Relaxed surfaces of N10Zr10O (R3m)

Miller indices refer to the conventional cell with roughly a = 3.3 Å, c = 82.3 Å. A slab's termination, or an adsorbate's site, needn't be the most stable one. Unless it was free, the lattice is the bulk crystal's, which may come from another functional.

A (0001) slab (10 N, 1 O and 10 Zr atoms), relaxed in r2SCAN with the first 13 atoms held:
21
Lattice="3.2721 0 0 -1.636 2.8337 0 0 0 40.6387" pbc="T T F"
N 0 1.889 12.347
Zr 1.636 0.945 13.753
N 0 1.889 15.164
Zr 0 0 16.46
N 1.636 0.945 17.732
Zr 0 1.889 19.07
N 0 0 20.398
Zr 1.636 0.945 21.715
N 0 1.889 23.008
Zr 0 0 24.306
N 1.636 0.945 25.676
Zr 0 1.889 26.985
N 0 0 28.215
N 0 0 7.478
Zr 0 1.889 8.21
N 1.636 0.945 9.892
Zr 0 0 11.089
Zr 1.636 0.945 29.628
N 0 0 31.072
Zr 0 1.889 32.321
O 1.636 0.945 33.272

A (0 1 -1 11) slab (40 N, 4 O and 40 Zr atoms), relaxed in r2SCAN with the first 35 atoms held:
84
Lattice="3.2721 0 0 1.636 29.3029 0 0 0 27.9268" pbc="T T F"
Zr 1.636 1.336 11.671
Zr 3.272 9.677 11.804
N 1.636 29.092 12.095
N 1.636 8.129 12.227
Zr 3.272 21.636 12.298
Zr 1.636 24.651 12.431
Zr 3.272 27.438 12.478
Zr 3.272 6.585 12.652
Zr 1.636 14.965 12.799
Zr 3.272 17.885 12.896
N 1.636 5.018 13.068
N 3.272 13.332 13.19
Zr 3.272 3.441 13.48
Zr 1.636 11.847 13.637
N 1.636 22.788 13.745
N 3.272 25.453 13.746
N 3.272 20.252 13.794
N 1.636 1.855 13.889
N 3.272 10.288 14.056
O 1.636 18.271 14.053
N 3.272 15.985 14.196
Zr 3.272 0.331 14.321
Zr 1.636 8.672 14.453
N 3.272 28.087 14.745
N 3.272 7.124 14.876
Zr 1.636 20.631 14.948
Zr 3.272 23.646 15.081
Zr 1.636 26.434 15.128
Zr 1.636 5.58 15.301
Zr 3.272 13.961 15.449
Zr 1.636 16.88 15.546
N 3.272 4.013 15.717
N 1.636 12.327 15.839
Zr 1.636 2.437 16.13
Zr 3.272 10.842 16.286
Zr 1.636 16.902 7.859
N 3.272 15.322 7.982
Zr 1.636 13.827 8.52
N 3.272 18.068 8.749
N 3.272 12.23 8.782
N 1.636 24.53 8.797
N 3.272 21.18 8.962
Zr 1.636 10.679 9.307
Zr 1.636 22.471 9.406
N 3.272 9.088 9.529
Zr 1.636 19.514 9.84
Zr 3.272 25.318 9.77
Zr 1.636 7.589 10.12
Zr 3.272 16.023 10.276
N 3.272 5.984 10.416
N 1.636 14.32 10.568
Zr 1.636 4.446 10.966
Zr 3.272 12.812 11.047
N 1.636 21.279 11.144
N 3.272 2.832 11.176
O 3.272 19.168 11.199
N 3.272 23.753 11.152
N 1.636 26.371 11.178
N 1.636 11.264 11.402
N 1.636 16.852 11.685
N 1.636 19.153 16.447
N 3.272 21.672 16.419
N 1.636 24.424 16.415
N 3.272 0.902 16.51
N 1.636 9.317 16.748
N 1.636 14.975 16.665
Zr 3.272 28.707 16.908
Zr 3.272 7.688 16.988
O 3.272 17.274 17.153
N 1.636 27.144 17.362
Zr 3.272 19.62 17.505
N 1.636 6.17 17.551
Zr 3.272 25.489 17.706
Zr 3.272 4.587 17.813
Zr 1.636 22.645 17.795
Zr 3.272 15.58 18.205
N 1.636 3.089 18.379
Zr 3.272 1.493 18.625
N 3.272 23.567 19.025
N 3.272 29.261 19.175
O 1.636 15.647 19.344
Zr 1.636 27.695 19.437
N 3.272 26.238 19.97
Zr 1.636 24.683 20.146

A (01-18) slab (40 N, 4 O and 40 Zr atoms), relaxed in r2SCAN with the first 48 atoms held:
84
Lattice="3.2721 0 0 0 28.4219 0 0 0 29.9077" pbc="T T F"
Zr 0 27.392 11.694
Zr 1.636 24.378 11.843
N 0 13.997 11.919
Zr 0 7.127 11.984
N 1.636 5.586 12.539
Zr 1.636 12.425 12.465
Zr 1.636 20.699 12.788
N 1.636 28.314 12.928
N 0 10.923 13.031
Zr 0 17.784 12.963
Zr 0 4.109 13.111
N 0 25.66 13.176
N 1.636 16.194 13.505
N 1.636 23.139 13.461
Zr 1.636 9.426 13.598
N 1.636 2.608 13.677
O 0 21.192 13.903
Zr 0 14.757 14.088
Zr 0 0.997 14.213
N 0 7.905 14.158
N 1.636 18.929 14.259
Zr 1.636 26.639 14.426
Zr 0 23.625 14.574
Zr 1.636 6.373 14.716
N 1.636 13.244 14.651
Zr 0 11.672 15.197
N 0 4.832 15.27
Zr 0 19.946 15.519
Zr 1.636 17.03 15.695
N 0 27.561 15.66
Zr 1.636 3.355 15.843
N 1.636 10.17 15.763
N 1.636 24.907 15.908
N 0 15.44 16.236
N 0 22.386 16.192
Zr 0 8.672 16.329
N 0 1.855 16.409
O 1.636 20.438 16.635
Zr 1.636 14.003 16.82
Zr 1.636 0.244 16.944
N 1.636 7.151 16.89
N 0 18.175 16.991
Zr 0 25.886 17.158
Zr 1.636 22.871 17.306
Zr 0 5.62 17.447
N 0 12.49 17.382
Zr 1.636 10.919 17.929
N 1.636 4.079 18.002
Zr 0 19.32 7.877
N 1.636 17.763 8.124
N 1.636 20.581 8.72
Zr 0 16.296 8.794
N 1.636 14.718 9.219
Zr 0 13.218 9.887
Zr 0 21.881 9.943
N 1.636 11.666 10.249
Zr 1.636 18.602 10.342
N 0 23.755 10.606
N 0 16.951 10.793
N 1.636 26.463 10.904
Zr 0 10.194 10.975
O 1.636 21.805 11.135
N 1.636 8.614 11.367
Zr 1.636 15.505 11.415
N 0 19.606 11.622
Zr 1.636 19.26 18.369
N 1.636 26.8 18.407
Zr 0 2.645 18.511
N 0 9.472 18.569
N 0 24.044 18.679
Zr 1.636 7.909 18.931
N 1.636 21.527 19.028
N 1.636 1.154 19.11
O 0 19.243 19.549
N 0 6.456 19.634
Zr 0 27.973 19.61
Zr 1.636 4.905 20.026
Zr 0 22.255 19.975
Zr 1.636 25.184 19.961
N 0 3.433 20.711
Zr 1.636 1.9 21.132
N 0 26.192 21.104
N 0 0.505 21.8
Zr 1.636 27.403 22.124

A (1 0 -1 10) slab (40 N, 4 O and 40 Zr atoms), relaxed in r2SCAN with the first 34 atoms held:
84
Lattice="3.2721 0 0 0 28.9814 0 0 0 28.2635" pbc="T T F"
N 0 24.105 11.933
Zr 0 0.098 12.217
Zr 1.636 25.656 12.397
N 1.636 1.91 12.591
N 1.636 7.545 12.647
N 0 10.28 12.703
N 1.636 13.109 12.727
N 0 15.884 12.769
N 1.636 18.714 12.793
N 0 21.422 12.858
O 0 26.693 13.039
Zr 0 3.424 13.068
N 1.636 4.881 13.565
Zr 0 6.519 13.999
Zr 1.636 9.386 14.01
Zr 0 12.161 14.053
Zr 1.636 14.97 14.083
Zr 0 17.727 14.132
Zr 1.636 20.567 14.152
Zr 0 23.351 14.191
N 0 28.973 14.251
N 1.636 25.028 14.612
Zr 1.636 1.021 14.895
Zr 0 26.58 15.076
N 0 2.833 15.27
N 0 8.468 15.326
N 1.636 11.204 15.382
N 0 14.032 15.406
N 1.636 16.808 15.448
N 0 19.637 15.472
N 1.636 22.346 15.537
Zr 1.636 4.347 15.747
O 1.636 27.617 15.718
N 0 5.805 16.244
N 0 19.946 7.825
Zr 1.636 18.972 8.635
N 0 26.863 8.665
Zr 0 16.034 8.995
Zr 0 21.656 8.996
N 1.636 23.294 9.144
Zr 0 24.844 9.502
Zr 1.636 27.841 9.469
N 0 1.011 10.002
N 1.636 15.019 10.07
N 0 17.825 10.112
N 1.636 20.606 10.174
O 1.636 25.791 10.343
N 1.636 9.419 10.351
Zr 1.636 2.348 10.493
N 0 3.954 10.899
Zr 0 8.479 11.222
Zr 1.636 11.172 11.372
Zr 0 14.117 11.39
Zr 1.636 5.518 11.456
Zr 1.636 16.873 11.485
Zr 0 19.646 11.465
N 1.636 28.031 11.524
Zr 1.636 22.5 11.57
Zr 1.636 7.438 16.603
Zr 0 10.306 16.693
Zr 1.636 13.061 16.739
Zr 0 15.827 16.718
Zr 1.636 24.392 16.725
Zr 0 21.465 16.936
Zr 1.636 18.724 16.962
N 1.636 0.883 17.122
N 0 25.818 17.138
Zr 0 2.21 17.419
N 1.636 20.531 17.833
Zr 1.636 27.735 17.811
N 1.636 3.747 17.968
N 1.636 9.345 17.964
N 0 12.082 18.05
N 0 17.665 18.038
N 1.636 14.902 18.104
Zr 0 5.318 18.324
N 1.636 6.709 18.937
O 0 28.074 18.87
Zr 0 8.316 19.164
Zr 0 13.988 19.388
Zr 1.636 16.624 19.422
Zr 1.636 11.01 19.504
N 0 10.02 20.32
N 0 15.823 20.374

A (01-15) slab (40 N, 4 O and 40 Zr atoms), relaxed in r2SCAN with the first 31 atoms held:
84
Lattice="3.2721 0 0 1.636 27.803 0 0 0 26.1282" pbc="T T F"
Zr 3.272 3.907 10.984
Zr 1.636 1.162 11.469
O 1.636 23.492 11.484
N 1.636 13.188 11.625
N 3.272 18.48 11.579
N 3.272 7.828 11.66
Zr 1.636 25.98 11.913
N 3.272 21.275 12.061
Zr 3.272 11.753 12.336
Zr 1.636 17.107 12.3
Zr 1.636 6.414 12.374
N 3.272 2.2 12.606
N 1.636 10.295 13.043
N 3.272 15.656 13.009
N 3.272 4.976 13.085
N 3.272 27.387 13.114
Zr 1.636 22.412 13.215
N 1.636 24.906 13.645
Zr 3.272 8.826 13.748
Zr 1.636 14.146 13.707
Zr 3.272 19.527 13.676
Zr 1.636 3.426 13.776
Zr 3.272 0.681 14.261
O 3.272 23.011 14.277
N 3.272 12.707 14.417
N 1.636 17.998 14.371
N 1.636 7.347 14.452
Zr 3.272 25.498 14.705
N 1.636 20.794 14.853
Zr 1.636 11.272 15.129
Zr 3.272 16.626 15.093
O 3.272 22.083 6.794
Zr 1.636 23.238 7.557
N 1.636 0.329 7.92
N 3.272 5.549 7.863
N 1.636 25.2 7.968
Zr 1.636 4.465 8.341
Zr 3.272 20.564 8.298
Zr 3.272 9.757 8.372
Zr 1.636 15.091 8.354
Zr 3.272 1.303 8.668
N 3.272 13.712 8.825
N 1.636 19.091 8.776
Zr 3.272 26.223 8.782
N 1.636 8.376 8.926
N 1.636 21.855 9.287
Zr 3.272 6.902 9.498
Zr 3.272 17.718 9.493
Zr 1.636 12.314 9.563
N 1.636 2.703 9.846
N 1.636 16.153 10.213
N 1.636 5.456 10.326
N 3.272 10.761 10.258
N 3.272 0.047 10.425
Zr 3.272 23.112 10.381
N 3.272 25.325 10.699
Zr 1.636 20.074 10.945
Zr 1.636 9.337 11.018
Zr 3.272 14.673 10.958
Zr 3.272 5.874 15.116
N 1.636 1.72 15.409
N 1.636 15.133 15.834
N 1.636 4.471 15.883
N 3.272 9.81 15.884
N 1.636 26.816 15.892
Zr 3.272 22.08 16.28
Zr 3.272 2.842 16.534
Zr 1.636 19.208 16.524
N 3.272 24.425 16.46
Zr 1.636 8.291 16.625
Zr 3.272 13.66 16.668
N 1.636 12.224 17.131
N 3.272 17.482 17.063
Zr 1.636 0.174 17.181
N 3.272 6.804 17.203
N 3.272 20.24 17.197
O 1.636 22.699 17.416
Zr 1.636 24.88 17.474
N 3.272 1.279 17.824
Zr 1.636 5.471 17.758
Zr 1.636 16.081 17.796
Zr 3.272 10.656 17.866
N 1.636 9.523 18.342
N 3.272 14.888 18.297

A (01-15) slab (40 N, 4 O and 40 Zr atoms), relaxed in r2SCAN with the first 32 atoms held:
84
Lattice="3.2721 0 0 1.636 27.803 0 0 0 26.2461" pbc="T T F"
Zr 3.272 9.788 11.032
Zr 1.636 4.389 11.06
Zr 3.272 1.643 11.545
O 3.272 23.974 11.56
N 1.636 8.309 11.736
N 3.272 13.669 11.701
N 1.636 18.961 11.655
Zr 3.272 26.461 11.989
N 1.636 21.757 12.137
Zr 1.636 12.235 12.412
Zr 3.272 17.588 12.377
Zr 3.272 6.896 12.45
N 1.636 2.681 12.683
N 3.272 10.776 13.119
N 1.636 16.138 13.085
N 3.272 0.065 13.19
N 1.636 5.458 13.161
Zr 3.272 22.893 13.291
N 3.272 25.387 13.721
Zr 1.636 9.307 13.825
Zr 3.272 14.627 13.783
Zr 1.636 20.009 13.752
Zr 3.272 3.907 13.852
Zr 1.636 1.162 14.338
N 3.272 18.48 14.447
O 1.636 23.492 14.353
N 3.272 7.828 14.528
N 1.636 13.188 14.494
Zr 1.636 25.98 14.781
N 3.272 21.275 14.929
Zr 3.272 11.753 15.205
Zr 1.636 17.107 15.169
O 1.636 22.563 6.869
Zr 3.272 23.73 7.635
N 1.636 16.844 7.832
N 3.272 0.832 7.982
N 3.272 25.684 8.075
Zr 3.272 15.705 8.316
Zr 1.636 21.058 8.382
Zr 3.272 4.808 8.516
Zr 1.636 10.199 8.457
Zr 1.636 1.803 8.731
N 3.272 8.793 8.924
N 3.272 19.608 8.884
Zr 1.636 26.729 8.877
N 1.636 14.126 8.994
N 3.272 22.359 9.361
Zr 1.636 18.149 9.468
Zr 3.272 12.769 9.613
Zr 1.636 7.408 9.676
N 3.272 3.18 9.925
N 1.636 11.259 10.342
N 3.272 16.604 10.274
N 3.272 5.925 10.395
N 1.636 0.526 10.485
Zr 1.636 23.588 10.461
N 1.636 25.81 10.779
Zr 3.272 20.556 11.035
Zr 1.636 15.115 11.06
Zr 1.636 6.365 15.169
N 3.272 2.172 15.501
N 3.272 4.994 15.945
N 3.272 15.633 15.876
N 1.636 10.253 15.951
N 3.272 27.255 15.954
Zr 1.636 22.546 16.342
N 1.636 24.875 16.528
Zr 1.636 14.097 16.583
Zr 3.272 19.688 16.577
Zr 1.636 3.346 16.712
Zr 3.272 8.803 16.752
Zr 3.272 0.618 17.238
N 1.636 7.373 17.186
N 3.272 12.746 17.255
N 1.636 17.868 17.26
N 1.636 20.693 17.264
O 3.272 23.149 17.49
Zr 3.272 25.321 17.541
Zr 3.272 16.632 17.771
N 1.636 1.677 17.876
Zr 3.272 5.804 17.935
Zr 1.636 11.2 17.919
N 1.636 4.683 18.349
N 3.272 10.037 18.41
